Relaxed crystal structures

La3PtI3 (I4132), relaxed in r2SCAN+rVV10:
{"group": "I4_132", "cell": {"a": 12.62}, "sites": [["La", "24g", 0.125, 0.1068, 0.3568], ["Pt", "8a", 0.125, 0.125, 0.125], ["I", "24h", 0.125, 0.3868, 0.8632]]}

ZnSb (Pbca), relaxed in r2SCAN+rVV10:
{"group": "Pbca", "cell": {"a": 6.185, "b": 7.69, "c": 8.088}, "sites": [["Zn", "8c", 0.4624, 0.1043, 0.8731], ["Sb", "8c", 0.1422, 0.0838, 0.1089]]}

ZnSb (Pbca), relaxed in r2SCANh:
{"group": "Pbca", "cell": {"a": 6.2, "b": 7.736, "c": 8.133}, "sites": [["Zn", "8c", 0.4627, 0.1052, 0.8725], ["Sb", "8c", 0.1413, 0.0829, 0.1081]]}

PrRhBr (P-3m1), relaxed in r2SCAN+rVV10:
{"group": "P-3m1", "cell": {"a": 4.301, "c": 10.442}, "sites": [["Pr", "2c", 0, 0, 0.1795], ["Rh", "2d", "1/3", "2/3", 0.0043], ["Br", "2d", "1/3", "2/3", 0.6437]]}

RbGa3 (I-4m2), relaxed in r2SCAN+rVV10:
{"group": "I-4m2", "cell": {"a": 6.254, "c": 14.856}, "sites": [["Rb", "2a", 0, 0, 0], ["Rb", "4f", 0, 0.5, 0.1279], ["Ga", "2b", 0, 0, 0.5], ["Ga", "8i", 0.2069, 0, 0.2232], ["Ga", "8i", 0.3063, 0, 0.3914]]}

Sr2Bi2Te5 (P-3m1), relaxed in r2SCAN+rVV10:
{"group": "P-3m1", "cell": {"a": 4.537, "c": 18.151}, "sites": [["Sr", "2d", "1/3", "2/3", 0.1095], ["Bi", "2c", 0, 0, 0.3306], ["Te", "1a", 0, 0, 0], ["Te", "2d", "1/3", "2/3", 0.4201], ["Te", "2d", "1/3", "2/3", 0.78]]}

Cs3Tb2Br9 (R-3c), relaxed in r2SCAN+rVV10:
{"group": "R-3c", "cell": {"a": 13.544, "c": 19.119}, "sites": [["Cs", "18e", 0.3375, 0, 0.25], ["Tb", "12c", 0, 0, 0.1485], ["Br", "18e", 0.8408, 0, 0.25], ["Br", "36f", 0.0067, 0.1812, 0.416]]}
